Relaxed surfaces of Ag3ZnIn (P-1)

Miller indices refer to the conventional cell with roughly a = 5.2 Å, b = 5.2 Å, c = 7.5 Å, alpha = 76.7°, beta = 75.7°, gamma = 69.1°. A slab's termination, or an adsorbate's site, needn't be the most stable one. Unless it was free, the lattice is the bulk crystal's, which may come from another functional.

A (010) slab (12 Ag, 4 In and 4 Zn atoms), relaxed in RPBE:
20
Lattice="5.2996 0 0 -1.8793 7.419 0 0 0 22.24" pbc="T T F"
In 4.792 1.186 7.05
Ag 2.231 2.69 7.391
Zn 2.333 5.407 7.358
Ag -0.418 4.228 7.491
Ag 0.16 7.145 7.549
Zn 3.128 1.173 9.673
Ag 3.353 6.83 9.698
Ag 0.552 2.306 9.828
Ag 3.279 3.899 10.025
In 0.661 5.396 10.068
In 1.389 0.463 12.172
Ag 4.071 1.96 12.215
Ag 1.498 3.553 12.412
Ag 2.118 6.449 12.542
Zn -1.078 4.686 12.566
Ag 2.469 1.631 14.749
Ag 0.011 6.134 14.691
Ag -0.181 3.169 14.849
Zn 5.017 0.452 14.882
In 2.558 4.673 15.19

A (010) slab with OH added as an adsorbate (12 Ag, 1 H, 4 In, 1 O and 4 Zn atoms), relaxed in RPBE with the first 10 atoms held:
22
Lattice="5.2996 0 0 -1.8793 7.419 0 0 0 22.24" pbc="T T F"
In 4.792 1.186 5.8
Ag 2.231 2.69 6.141
Zn 2.333 5.407 6.108
Ag -0.418 4.228 6.241
Ag 0.16 7.145 6.299
Zn 3.128 1.173 8.423
Ag 3.353 6.83 8.448
Ag 0.552 2.306 8.578
Ag 3.279 3.899 8.775
In 0.661 5.396 8.818
In 1.349 0.403 10.909
Ag 4.1 1.936 10.906
Ag 1.49 3.555 11.165
Zn -1.073 4.633 11.306
Ag 2.173 6.443 11.271
Ag 2.426 1.625 13.277
Ag 0.069 6.091 13.347
Ag -0.18 3.152 13.578
Zn 2.651 7.244 13.934
In 2.553 4.476 14.004
O -0.161 1.256 15.095
H 4.512 1.424 15.82
